Relaxed structures from a DFT study of an adlayer of atomic I on Al-terminated RuAl(100)

They can include metastable forms and reference structures, such as a clean host or a free molecule. Learned potentials proposed many of the starting structures, and made any amorphous part.

A slab (Al48I9Ru36), relaxed in rev-vdW-DF2 with the first 48 atoms held:
93
Lattice="10.7907 0 0 -4.1503 9.9606 0 0 0 25" pbc="T T F"
Al 0 0 6
Al 4.15 0.83 6
Al 8.3 1.66 6
Al 1.66 2.49 6
Al 5.81 3.32 6
Al -0.83 4.15 6
Al 3.32 4.98 6
Al 7.471 5.81 6
Al 0.83 6.64 6
Al 4.98 7.471 6
Al -1.66 8.3 6
Al 2.49 9.131 6
Ru 2.075 0.415 7.496
Ru 6.225 1.245 7.496
Ru -0.415 2.075 7.496
Ru 3.735 2.905 7.496
Ru 7.886 3.735 7.496
Ru 1.245 4.565 7.496
Ru 5.395 5.395 7.496
Ru -1.245 6.225 7.496
Ru 2.905 7.056 7.496
Ru 7.055 7.886 7.496
Ru 0.415 8.716 7.496
Ru 4.565 9.546 7.496
Al 0 0 8.993
Al 4.15 0.83 8.993
Al 8.3 1.66 8.993
Al 1.66 2.49 8.993
Al 5.81 3.32 8.993
Al -0.83 4.15 8.993
Al 3.32 4.98 8.993
Al 7.471 5.81 8.993
Al 0.83 6.64 8.993
Al 4.98 7.471 8.993
Al -1.66 8.3 8.993
Al 2.49 9.131 8.993
Ru 2.075 0.415 10.489
Ru 6.225 1.245 10.489
Ru -0.415 2.075 10.489
Ru 3.735 2.905 10.489
Ru 7.886 3.735 10.489
Ru 1.245 4.565 10.489
Ru 5.395 5.395 10.489
Ru -1.245 6.225 10.489
Ru 2.905 7.056 10.489
Ru 7.055 7.886 10.489
Ru 0.415 8.716 10.489
Ru 4.565 9.546 10.489
Al 0.002 0.003 11.997
Al 4.162 0.847 11.98
Al 8.289 1.643 11.98
Al 1.658 2.487 11.996
Al 5.812 3.323 11.997
Al -0.819 4.167 11.98
Al 3.309 4.963 11.98
Al 7.468 5.807 11.996
Al 0.832 6.644 11.997
Al 4.992 7.487 11.98
Al -1.671 8.284 11.98
Al 2.488 9.127 11.996
Ru 2.114 0.39 13.499
Ru 6.225 1.244 13.528
Ru -0.453 2.101 13.499
Ru 3.734 2.905 13.528
Ru 7.924 3.71 13.499
Ru 1.245 4.565 13.528
Ru 5.357 5.421 13.499
Ru -1.246 6.225 13.528
Ru 2.944 7.03 13.499
Ru 7.055 7.885 13.528
Ru 0.377 8.742 13.499
Ru 4.565 9.545 13.528
Al 0.011 0.017 14.877
Al 1.648 2.472 14.878
Al 5.821 3.337 14.877
Al 7.458 5.792 14.878
Al 0.841 6.658 14.877
Al 2.478 9.113 14.878
Al 4.178 0.872 14.985
Al 8.273 1.618 14.983
Al -0.802 4.192 14.985
Al 3.292 4.939 14.983
Al 5.008 7.512 14.986
Al -1.688 8.258 14.983
I 0.828 1.243 17.141
I 6.639 4.563 17.141
I 1.659 7.883 17.141
I 4.408 1.216 17.578
I 8.041 1.271 17.573
I -0.574 4.536 17.578
I 3.061 4.591 17.573
I -1.919 7.913 17.573
I 5.237 7.855 17.578

A slab (Al48I9Ru36), relaxed in rev-vdW-DF2 with the first 48 atoms held:
93
Lattice="10.7907 0 0 -4.1503 9.9606 0 0 0 25" pbc="T T F"
Al 0 0 6
Al 4.15 0.83 6
Al 8.3 1.66 6
Al 1.66 2.49 6
Al 5.81 3.32 6
Al -0.83 4.15 6
Al 3.32 4.98 6
Al 7.471 5.81 6
Al 0.83 6.64 6
Al 4.98 7.471 6
Al -1.66 8.3 6
Al 2.49 9.131 6
Ru 2.075 0.415 7.496
Ru 6.225 1.245 7.496
Ru -0.415 2.075 7.496
Ru 3.735 2.905 7.496
Ru 7.886 3.735 7.496
Ru 1.245 4.565 7.496
Ru 5.395 5.395 7.496
Ru -1.245 6.225 7.496
Ru 2.905 7.056 7.496
Ru 7.055 7.886 7.496
Ru 0.415 8.716 7.496
Ru 4.565 9.546 7.496
Al 0 0 8.993
Al 4.15 0.83 8.993
Al 8.3 1.66 8.993
Al 1.66 2.49 8.993
Al 5.81 3.32 8.993
Al -0.83 4.15 8.993
Al 3.32 4.98 8.993
Al 7.471 5.81 8.993
Al 0.83 6.64 8.993
Al 4.98 7.471 8.993
Al -1.66 8.3 8.993
Al 2.49 9.131 8.993
Ru 2.075 0.415 10.489
Ru 6.225 1.245 10.489
Ru -0.415 2.075 10.489
Ru 3.735 2.905 10.489
Ru 7.886 3.735 10.489
Ru 1.245 4.565 10.489
Ru 5.395 5.395 10.489
Ru -1.245 6.225 10.489
Ru 2.905 7.056 10.489
Ru 7.055 7.886 10.489
Ru 0.415 8.716 10.489
Ru 4.565 9.546 10.489
Al 10.785 0.002 11.98
Al 4.147 0.834 11.98
Al 8.304 1.656 11.98
Al 1.665 2.488 11.98
Al 5.805 3.322 11.98
Al -0.834 4.154 11.98
Al 3.324 4.976 11.98
Al 7.476 5.809 11.98
Al 0.825 6.642 11.98
Al 4.977 7.474 11.98
Al -1.657 8.296 11.98
Al 2.495 9.129 11.98
Ru 2.041 0.364 13.509
Ru 6.226 1.245 13.536
Ru -0.381 2.126 13.509
Ru 3.735 2.905 13.49
Ru 7.852 3.684 13.509
Ru 1.245 4.565 13.536
Ru 5.429 5.446 13.509
Ru -1.245 6.225 13.49
Ru 2.871 7.004 13.509
Ru 7.056 7.886 13.536
Ru 0.449 8.766 13.509
Ru 4.565 9.546 13.49
Al 10.725 0.063 14.916
Al 4.067 0.866 14.916
Al 8.383 1.624 14.916
Al 1.725 2.428 14.916
Al 5.745 3.383 14.917
Al -0.913 4.186 14.916
Al 3.403 4.945 14.916
Al 7.535 5.748 14.916
Al 0.765 6.703 14.917
Al 4.897 7.506 14.917
Al -1.578 8.265 14.916
Al 2.555 9.068 14.916
I 6.217 1.25 16.897
I 1.238 4.571 16.897
I 7.047 7.89 16.897
I 9.8 1.23 17.299
I 2.633 1.27 17.298
I 4.821 4.551 17.299
I 8.444 4.59 17.298
I -0.161 7.871 17.298
I 3.463 7.911 17.299
